Relaxed structures: amorphous Ge22Te78

A learned potential made each cell by melting and quenching, and set its density. DFT then relaxed only the atoms.

A cell of the glass (Ge18Te63), relaxed in r2SCAN-D3:
81
Lattice="14.2449 0 0 0 14.2449 0 0 0 14.2449" pbc="T T T"
Ge 10.747 13.645 0.034
Te 7.541 1.735 0.212
Te 3.07 1.828 0.201
Te 12.368 2.413 0.758
Ge 4.584 3.751 0.937
Te 8.175 13.401 0.934
Te 0.49 3.971 1.04
Te 6.026 10.606 1.079
Te 2.996 11.118 1.103
Ge 9.908 4.068 1.46
Te 0.132 10.257 1.484
Ge 11.319 6.198 1.601
Te 5.043 7.916 1.571
Te 3.076 5.613 2.006
Te 7.632 5.403 2.423
Te 0.275 0.142 2.52
Te 10.171 8.489 2.49
Te 4.574 0.164 2.592
Te 6.444 2.873 2.695
Te 13.662 5.948 2.78
Ge 13.47 12.118 3.224
Te 10.883 11.873 3.502
Te 10.218 0.298 3.695
Te 10.18 3.83 4.148
Ge 2.398 14.159 4.073
Te 2.662 3.645 4.361
Te 12.822 3.123 4.691
Te 6.378 11.12 4.789
Ge 9.405 7.894 4.904
Te 6.138 13.897 4.885
Te 2.755 11.743 5.008
Te 6.834 7.482 5.207
Te 3.007 7.933 5.277
Te 13.138 8.624 5.381
Te 0.092 11.542 5.635
Te 11.947 0.722 5.848
Te 11.399 6.372 5.953
Te 2.302 1.414 6.186
Te 6.147 3.382 6.197
Ge 2.722 5.459 6.236
Te 9.539 9.795 6.836
Te 5.78 10.991 7.518
Ge 7.143 8.756 7.557
Te 8.398 2.893 7.692
Ge 0.117 7.996 7.662
Te 0.615 5.415 7.81
Te 2.536 9.037 7.769
Te 8.453 0.034 8.045
Te 4.562 4.865 7.961
Ge 10.646 7.729 8.14
Te 11.977 2.399 8.508
Te 0.776 13.723 8.594
Te 4.768 0.545 8.818
Te 8.932 5.883 8.777
Te 11.587 12.105 9.37
Ge 10.64 0.288 9.45
Te 12.654 8.507 9.613
Ge 6.914 7.41 9.702
Te 2.336 1.336 9.896
Ge 13.878 12.562 10.593
Te 13.399 3.015 10.878
Te 7.628 11.409 10.928
Te 8.769 8.846 11.012
Te 1.446 6.629 11.114
Te 6.129 0.157 11.206
Te 5.151 3.973 11.259
Te 0.592 10.309 11.606
Te 4.434 8.88 11.775
Te 9.849 0.932 11.964
Te 2.537 4.239 12.004
Te 9.912 5.083 12.522
Ge 11.464 2.951 12.581
Ge 5.729 10.942 12.645
Te 4.287 13.124 12.781
Te 13.805 13.857 12.884
Te 11.776 6.914 13.332
Te 10.789 11.075 13.486
Ge 13.353 11.335 13.507
Te 6.335 4.919 13.574
Te 1.022 7.578 13.713
Ge 3.289 8.816 14.1

A cell of the glass (Ge18Te63), relaxed in r2SCAN-D3:
81
Lattice="14.2449 0 0 0 14.2449 0 0 0 14.2449" pbc="T T T"
Te 2.147 11.879 0.053
Ge 8.367 13.985 0.077
Te 9.422 8.229 0.456
Te 12.569 11.446 0.943
Te 6.133 0.15 1.347
Te 10.619 0.364 1.307
Te 5.149 10.146 1.539
Te 10.16 3.92 1.626
Te 3.04 7.358 1.936
Ge 1 5.284 2.001
Te 2.019 1.933 2.113
Ge 10.345 6.467 2.152
Te 12.905 7.229 2.433
Te 5.872 3.837 2.452
Te 13.556 2.789 2.582
Te 7.12 8.412 2.739
Ge 6.377 12.143 2.655
Ge 5.396 6.394 2.941
Te 8.861 11.566 3.155
Te 2.896 13.681 3.424
Ge 3.376 3.785 3.581
Te 0.27 10.769 3.998
Te 8.994 6.492 4.33
Ge 2.556 7.467 4.583
Te 8.056 1.365 4.761
Ge 12.925 6.242 4.857
Te 5.119 12.37 4.898
Te 11.911 13.785 4.854
Ge 9.285 13.364 5.062
Te 11.303 4.183 5.209
Te 12.054 10.186 5.301
Te 1.086 5.393 5.358
Te 4.842 6.562 5.506
Te 2.164 9.803 5.688
Te 2.142 0.543 5.859
Te 4.155 2.393 5.869
Ge 6.163 0.316 6.373
Te 7.109 10.074 6.507
Te 12.814 8.011 6.736
Te 13.385 3.087 6.782
Te 9.259 8.474 7.215
Te 8.489 12.392 7.421
Te 12.794 13.83 7.471
Te 9.919 4.915 8.046
Te 14.014 11.396 8.273
Te 9.733 0.909 8.411
Te 4.301 12.149 8.359
Te 4.566 9.386 8.554
Ge 12.283 4.214 8.876
Te 2.08 4.938 8.907
Te 7.212 1.971 8.954
Te 1.363 2.24 9.181
Te 1.929 8.654 9.162
Te 4.714 5.384 9.492
Te 10.072 9.47 9.704
Te 13.198 6.386 10.016
Te 0.554 12.787 10.519
Te 13.087 2.382 10.623
Ge 3.206 12.781 10.633
Te 9.06 5.295 10.688
Ge 10.828 7.227 10.821
Te 7.359 12.066 10.785
Ge 6.528 0.34 10.897
Ge 10.548 1.259 10.956
Te 4.015 1.019 11.075
Te 11.202 12.989 11.375
Ge 4.252 6.525 11.786
Te 2.081 7.974 11.827
Te 6.382 7.912 12.299
Te 8.116 1.647 12.549
Te 4.22 11.366 12.615
Te 11.787 7.859 13.176
Te 11.193 3.764 13.325
Te 8.228 11.542 13.415
Te 0.199 0.598 13.5
Te 0.893 4.974 13.537
Te 4.287 4.788 13.735
Te 0.074 10 13.671
Ge 12.184 13.542 13.715
Te 7.016 5.623 13.757
Ge 13.554 2.994 14.169

A cell of the glass (Ge17Te62), relaxed in r2SCAN-D3:
79
Lattice="14.1372 0 0 0 14.1372 0 0 0 14.1372" pbc="T T T"
Te 9.713 2.167 0.076
Ge 1.653 7.9 0.088
Te 7.157 0.655 0.414
Te 8.451 12.269 0.466
Te 0.711 4.013 0.893
Ge 12.313 2.228 1
Te 9.045 5.981 1.227
Te 12.569 13.611 1.268
Te 5.709 4.629 1.41
Te 10.332 9.882 1.401
Ge 4.107 10.348 1.483
Te 4.534 13.026 1.547
Te 1.696 13.397 1.535
Te 2.894 7.14 2.327
Te 4.305 2.381 2.405
Ge 12.867 7.241 2.368
Ge 10.435 7.582 2.706
Te 13.793 9.646 2.97
Ge 13.691 4.918 3.06
Te 6.614 9.812 3.113
Ge 8.119 12.033 3.065
Te 11.762 3.138 3.454
Te 1.36 1.117 3.626
Te 5.797 6.021 3.802
Te 7.381 0.27 3.957
Ge 1.731 8.638 4.143
Te 10.369 11.328 4.088
Te 8.389 4.998 4.377
Te 13.152 0.322 4.968
Te 4.745 3.102 5.034
Te 1.317 4.779 4.993
Te 2.927 10.814 4.989
Te 9.678 7.256 5.178
Ge 5.38 10.087 5.419
Te 9.559 0.045 5.735
Te 3.502 0.726 5.969
Te 13.825 11.99 6.037
Te 0.876 7.189 6.161
Te 5.857 7.9 6.73
Te 6.465 11.971 6.843
Te 8.68 1.698 7.85
Te 11.247 2.877 7.908
Te 10.71 10.275 7.945
Te 6.386 4.313 7.966
Te 1.714 12.551 8.009
Te 0.764 2.475 8.331
Te 4.947 1.006 8.393
Te 3.809 5.073 8.737
Te 11.687 6.749 8.955
Te 4.558 8.787 9.085
Te 11.944 13.729 9.064
Ge 5.588 11.23 9.175
Te 8.078 6.068 9.277
Te 0.607 9.88 9.279
Ge 0.298 0.168 9.421
Ge 3.13 2.654 9.432
Ge 12.446 11.188 9.704
Te 9.025 9.384 9.91
Ge 11.391 4.411 10.081
Te 14.017 7.371 10.379
Te 7.757 11.727 10.573
Te 3.763 12.544 10.601
Te 9.098 4.517 11.35
Te 13.47 3.828 11.526
Ge 3.335 10.046 11.581
Te 6.835 0.922 11.708
Te 10.53 0.869 11.853
Te 0.767 14.031 11.986
Te 3 2.433 12.061
Te 5.625 3.353 12.105
Te 11.791 10.955 12.224
Te 3.072 6.659 12.382
Ge 12.434 13.441 12.788
Te 5.664 7.281 13.175
Te 5.62 10.033 13.287
Te 9.688 7.864 13.385
Te 1.702 10.487 13.661
Ge 12.483 4.713 13.824
Te 13.12 7.46 13.873

A cell of the glass (Ge18Te63), relaxed in r2SCAN-D3:
81
Lattice="14.2449 0 0 0 14.2449 0 0 0 14.2449" pbc="T T T"
Ge 3.588 5.578 0.325
Te 13.066 7.356 0.289
Te 4.448 10.089 0.313
Te 8.384 9.76 0.469
Te 0.341 0.741 0.902
Te 12.184 10.865 1.271
Te 5.879 6.487 1.352
Te 3.452 3.141 1.61
Ge 0.746 3.22 1.773
Ge 8.945 4.646 1.785
Te 11.387 3.745 1.86
Ge 2.322 10.533 1.948
Te 2.022 6.87 2.059
Te 7.225 2.63 2.346
Te 9.718 10.786 2.617
Te 6.155 12.546 2.814
Te 12.336 6.832 2.857
Te 3.372 13.223 3.206
Ge 4.28 6.838 3.401
Te 10.311 14.005 3.35
Ge 7.711 0.214 3.604
Te 0.135 13.596 3.554
Te 8.291 6.313 3.708
Te 13.615 9.182 3.8
Te 4.819 9.286 4.093
Te 11.028 2.304 4.256
Te 0.325 3.732 4.331
Te 7.151 3.662 5.053
Ge 0.518 1.287 5.28
Te 4.327 5.178 5.442
Te 10.07 5.489 5.829
Te 6.786 0.976 5.943
Ge 3.099 12.95 5.876
Te 1.864 6.33 6.169
Te 13.31 8.112 6.339
Te 10.509 8.123 6.548
Te 1.051 11.452 6.512
Te 2.791 1.194 6.574
Ge 4.811 9.287 6.686
Te 11.465 11.447 6.651
Te 12.827 0.797 6.941
Te 8.796 12.093 6.906
Te 5.162 11.898 7.07
Te 6.989 8.376 7.711
Te 2.814 8.153 8.045
Te 9.046 0.305 8.131
Te 11.214 4.18 8.533
Te 13.689 2.828 8.65
Te 7.258 4.126 8.829
Ge 5.413 6.353 8.754
Ge 1.232 11.668 9.158
Te 12.258 6.672 9.255
Ge 11.49 11.215 9.288
Te 5.36 0.526 9.618
Te 3.039 4.368 9.995
Te 11.036 13.654 10.15
Te 9.775 9.435 10.236
Te 13.676 10.049 10.186
Ge 5.376 3.074 10.259
Te 0.903 14.016 10.34
Te 3.618 11.019 10.401
Te 14.2 5.291 10.702
Te 7.835 11.209 10.881
Ge 3.431 13.633 11.008
Te 5.723 7.35 11.333
Te 10.363 2.533 11.753
Te 1.513 7.837 11.87
Ge 3.56 6.13 11.968
Te 1.136 2.139 12.584
Te 5.789 3.262 12.839
Te 10.963 5.031 12.811
Ge 2.605 10.042 12.778
Te 11.406 12.206 13.088
Ge 8.838 11.827 13.2
Ge 3.612 1.949 13.496
Te 4.005 13.623 13.57
Te 7.595 14.109 13.628
Te 8.442 5.66 13.675
Te 0.115 4.781 13.84
Te 0.806 11.428 14.016
Te 9.809 1.336 14.232

A cell of the glass (Ge18Te63), relaxed in r2SCAN-D3:
81
Lattice="14.2449 0 0 0 14.2449 0 0 0 14.2449" pbc="T T T"
Te 1.114 3.61 0.175
Te 3.094 0.352 0.302
Ge 10.865 0.387 0.254
Te 11.037 6.676 0.362
Te 10.921 9.263 1.313
Te 13.958 11.832 1.316
Te 7.267 2.135 1.431
Te 5.466 13.717 1.447
Te 8.748 4.524 1.946
Te 8.225 8.913 1.939
Te 13.415 4.46 2.145
Ge 2.714 6.955 2.133
Te 3.637 10.783 2.616
Te 11.298 0.847 2.765
Te 3.299 4.52 2.887
Te 0.374 7.82 2.904
Ge 1.076 10.364 3.009
Te 8.088 12.413 2.954
Ge 8.722 0.665 3.055
Te 4.595 8.307 3.318
Te 7.004 5.416 3.924
Ge 0.966 4.005 3.994
Te 11.35 11.649 4.221
Te 11.177 6.444 4.343
Te 1.057 1.455 4.422
Te 1.285 11.744 5.202
Te 8.199 1.76 5.4
Ge 8.776 6.667 5.368
Te 8.051 9.221 5.446
Te 5.372 13.336 5.562
Te 10.832 2.558 5.91
Ge 10.467 10.022 6.051
Te 13.048 12.673 6.138
Te 0.927 5.452 6.151
Ge 7.987 13.25 6.347
Te 12.047 7.973 6.45
Te 5.018 6.282 6.597
Ge 1.672 1.743 6.946
Te 4.16 2.54 7.255
Te 4.494 10.389 7.391
Ge 5.013 0.148 7.932
Te 14.188 3.492 7.859
Te 6.688 4.651 8.019
Te 9.019 6.167 7.96
Te 1.432 13.718 8.134
Te 10.404 11.402 8.281
Te 10.463 3.362 8.508
Ge 4.475 8.054 8.473
Te 7.492 10.887 8.462
Te 7.551 0.66 8.632
Te 13.91 10.112 9.401
Te 12.247 1.294 9.545
Te 2.196 7.488 9.678
Te 12.328 6.153 9.755
Te 3.112 4.922 10.219
Ge 4.132 13.561 10.206
Te 3.369 11.044 10.336
Ge 7.607 12.864 10.315
Te 6.252 7.876 10.42
Te 2.14 0.962 10.664
Ge 12.605 8.421 10.884
Te 9.386 5.111 11.198
Te 10.203 9.349 11.247
Te 13.573 12.19 11.296
Ge 5.353 5.626 11.374
Te 9.982 13.022 11.384
Te 7.032 3.65 11.712
Ge 12.325 2.248 11.984
Te 5.92 13.604 12.141
Te 13.885 4.355 12.155
Ge 9.408 7.376 12.685
Te 3.582 2.482 12.826
Te 13.841 8.385 13.231
Ge 0.486 10.851 13.241
Te 3.065 11.122 13.164
Te 10.037 2.539 13.273
Te 13.323 0.336 13.507
Te 7.311 8.727 13.574
Te 2.808 7.145 13.771
Te 5.081 5.643 13.989
Te 9.247 12.595 14.079

A cell of the glass (Ge17Te62), relaxed in r2SCAN-D3:
79
Lattice="14.1372 0 0 0 14.1372 0 0 0 14.1372" pbc="T T T"
Te 12.676 9.436 0.009
Te 4.671 13.85 0.201
Te 9.077 8.885 0.449
Te 3.006 9.597 0.42
Ge 10.19 11.477 0.665
Te 0.586 12.886 0.73
Te 13.79 2.708 0.815
Te 3.406 3.264 1.027
Ge 10.805 6.813 0.986
Te 9.604 1.21 1.198
Te 8.751 5.168 1.274
Ge 0.653 10.35 1.298
Ge 5.951 12.048 1.614
Te 8.39 12.653 2.433
Te 12.869 6.27 2.556
Te 7.061 2.656 2.786
Te 7.871 8.961 3.033
Te 2.701 1.669 3.11
Te 11.427 1.743 3.19
Ge 7.974 6.329 3.447
Te 4.263 11.285 3.525
Te 2.021 5.546 3.739
Te 1.093 9.535 3.738
Te 5.297 0.878 3.941
Te 5.706 5.133 4.003
Te 11.081 9.969 4.307
Te 3.844 7.42 4.536
Ge 11.818 7.438 4.63
Te 14.008 13.39 4.656
Ge 13.421 10.869 5.044
Te 9.615 2.333 5.237
Te 9.679 6.125 5.449
Te 14.012 2.752 5.655
Ge 5.482 11.137 5.845
Ge 0.945 5.131 6.084
Te 6.758 8.862 6.066
Te 7.17 13.092 6.203
Te 3.403 0.398 6.614
Te 13.468 7.157 6.68
Ge 11.704 2.572 6.877
Ge 13.852 13.403 7.282
Te 3.33 11.113 7.374
Te 6.477 3.605 7.519
Te 13.648 10.816 7.655
Te 2.869 4.917 7.909
Te 3.206 8.355 8.024
Te 9.007 12.011 8.03
Te 11.592 0.263 8.073
Ge 4.156 2.492 8.052
Ge 8.049 9.619 8.228
Te 8.225 1.726 8.512
Te 10.112 8.057 8.498
Te 1.588 0.242 8.83
Te 11.312 4.332 8.795
Te 6.033 6.794 9.638
Te 13.75 4.059 9.986
Te 5.737 13.247 10.19
Te 6.526 9.408 10.347
Te 0.003 8.223 10.38
Te 4.298 1.483 10.572
Ge 2.569 8.599 10.642
Te 11.097 11.712 10.774
Te 13.683 1.467 10.967
Te 9.517 2.359 10.987
Te 10.654 8.977 11.038
Te 7.78 5.712 11.548
Te 3.494 6.443 11.871
Ge 2.78 10.683 12.183
Te 0.589 12.138 12.211
Ge 4.817 12.104 12.383
Te 8.966 12.242 12.471
Te 7.611 1.484 12.741
Te 11.556 5.863 12.796
Ge 13.669 7.429 12.79
Te 6.168 3.997 12.944
Te 1.728 2.152 13.09
Te 11.861 1.532 13.278
Te 6.256 10.297 13.774
Te 1.507 6.158 13.856
